Relaxed crystal structures

Sr2Ti2AsF5 (R-3m), relaxed in r2SCAN+U:
{"group": "R-3m", "cell": {"a": 4.183, "c": 34.383}, "sites": [["Sr", "6c", 0, 0, 0.1267], ["Ti", "6c", 0, 0, 0.3606], ["As", "3a", 0, 0, 0], ["F", "3b", 0, 0, 0.5], ["F", "6c", 0, 0, 0.2014], ["F", "6c", 0, 0, 0.417]]}

Sr2Ti2AsF5 (Fmm2), relaxed in r2SCAN+U:
{"group": "Fmm2", "cell": {"a": 6.023, "b": 6.25, "c": 18.472}, "sites": [["Sr", "4a", 0, 0, 0], ["Sr", "4a", 0, 0, 0.3547], ["Ti", "8b", 0.25, 0.25, 0.1759], ["As", "4a", 0, 0, 0.5942], ["F", "4a", 0, 0, 0.1939], ["F", "8b", 0.25, 0.25, 0.2849], ["F", "8b", 0.25, 0.25, 0.4326]]}

Ti2AsF (Cmmm), relaxed in r2SCAN+U:
{"group": "Cmmm", "cell": {"a": 5.964, "b": 6.324, "c": 3.53}, "sites": [["Ti", "4e", 0.25, 0.25, 0], ["As", "2c", 0.5, 0, 0.5], ["F", "2a", 0, 0, 0]]}

Ti2AsF (R-3m), relaxed in r2SCAN+U:
{"group": "R-3m", "cell": {"a": 4.251, "c": 17.544}, "sites": [["Ti", "6c", 0, 0, 0.387], ["As", "3a", 0, 0, 0], ["F", "3b", 0, 0, 0.5]]}

Sr2Ti2AsF5 (P4/nmm), relaxed in r2SCAN+U:
{"group": "P4/nmm", "origin": 2, "cell": {"a": 4.25, "c": 18.858}, "sites": [["Ti", "2a", 0.75, 0.25, 0], ["Ti", "2b", 0.75, 0.25, 0.5], ["As", "2c", 0.25, 0.25, 0.0867], ["Sr", "2c", 0.25, 0.25, 0.826], ["Sr", "2c", 0.25, 0.25, 0.3182], ["F", "4f", 0.75, 0.25, 0.2452], ["F", "4f", 0.75, 0.25, 0.3928], ["F", "2c", 0.25, 0.25, 0.4961]]}

SrTiAsF (P4/nmm), relaxed in r2SCAN+U:
{"group": "P4/nmm", "origin": 2, "cell": {"a": 4.148, "c": 9.409}, "sites": [["Ti", "2a", 0.75, 0.25, 0], ["As", "2c", 0.25, 0.25, 0.1782], ["Sr", "2c", 0.25, 0.25, 0.6454], ["F", "2b", 0.75, 0.25, 0.5]]}

Sr2Ti2AsF5 (P2/c), relaxed in r2SCAN+U:
{"group": "P2/c", "cell": {"a": 20.471, "b": 5.708, "c": 5.693, "beta": 91.89}, "sites": [["Ti", "2e", 0, 0.0001, 0.25], ["Ti", "2e", 0, 0.5001, 0.25], ["As", "4g", 0.084, 0.251, 0.01], ["Sr", "4g", 0.1664, 0.7631, 0.0205], ["F", "4g", 0.2302, 0.4881, 0.2682], ["F", "4g", 0.2412, 0.0124, 0.7898], ["Ti", "4g", 0.2918, 0.2838, 0.0214], ["F", "4g", 0.353, 0.4581, 0.7646], ["F", "4g", 0.3676, 0.0777, 0.1439], ["Sr", "4g", 0.4288, 0.7512, 0.9872], ["F", "2f", 0.5, -0.0084, 0.25], ["F", "2f", 0.5, 0.4979, 0.25]]}

Sr2Ti2AsF5 (P21), relaxed in r2SCAN+U:
{"group": "P2_1", "cell": {"a": 7.171, "b": 4.053, "c": 44.393, "beta": 91.8}, "sites": [["Sr", "2a", 0.0477, 0.0003, 0.3117], ["Sr", "2a", 0.0902, 0.0002, 0.5377], ["Sr", "2a", 0.1276, 0.0021, 0.7644], ["Sr", "2a", 0.2294, 0.5002, 0.3869], ["Sr", "2a", 0.2707, 0.5001, 0.6129], ["Sr", "2a", 0.3659, 0.9969, 0.2372], ["Sr", "2a", 0.4097, 0.0002, 0.4623], ["Sr", "2a", 0.4498, 0, 0.6883], ["Ti", "2a", 0.1084, 0.3346, 0.945], ["Ti", "2a", 0.1236, 0.8344, 0.0018], ["Ti", "2a", 0.1477, 0.33, 0.1038], ["Ti", "2a", 0.1591, 0.7929, 0.1573], ["Ti", "2a", 0.3356, 0.3744, 0.8351], ["Ti", "2a", 0.3518, 0.834, 0.8948], ["Ti", "2a", 0.3778, 0.334, 0.9979], ["Ti", "2a", 0.3792, 0.8347, 0.0547], ["As", "2a", 0.1026, 0.3356, 0.8865], ["As", "2a", 0.1342, 0.3349, 0.0426], ["As", "2a", 0.3665, 0.8339, 0.957], ["As", "2a", 0.4011, 0.8336, 0.1128], ["F", "2a", 0.0267, 0.9994, 0.2554], ["F", "2a", 0.0575, 0.0002, 0.3682], ["F", "2a", 0.0612, 0.2618, 0.8171], ["F", "2a", 0.0812, 0.0002, 0.4812], ["F", "2a", 0.0991, 0.0001, 0.5941], ["F", "2a", 0.1215, 0.0003, 0.7073], ["F", "2a", 0.1581, 0.2984, 0.1566], ["F", "2a", 0.1988, 0.4893, 0.2227], ["F", "2a", 0.2211, 0.5002, 0.3305], ["F", "2a", 0.2384, 0.5002, 0.4435], ["F", "2a", 0.2617, 0.5002, 0.5565], ["F", "2a", 0.2802, 0.5001, 0.6695], ["F", "2a", 0.3144, 0.5207, 0.7876], ["F", "2a", 0.3464, 0.8718, 0.842], ["F", "2a", 0.3766, 0.9999, 0.2928], ["F", "2a", 0.3924, 0.8364, 0.1822], ["F", "2a", 0.4007, 0.0002, 0.4058], ["F", "2a", 0.4188, 0.0002, 0.5188], ["F", "2a", 0.4417, 0.0001, 0.6318], ["F", "2a", 0.4495, 0.0017, 0.7447]]}
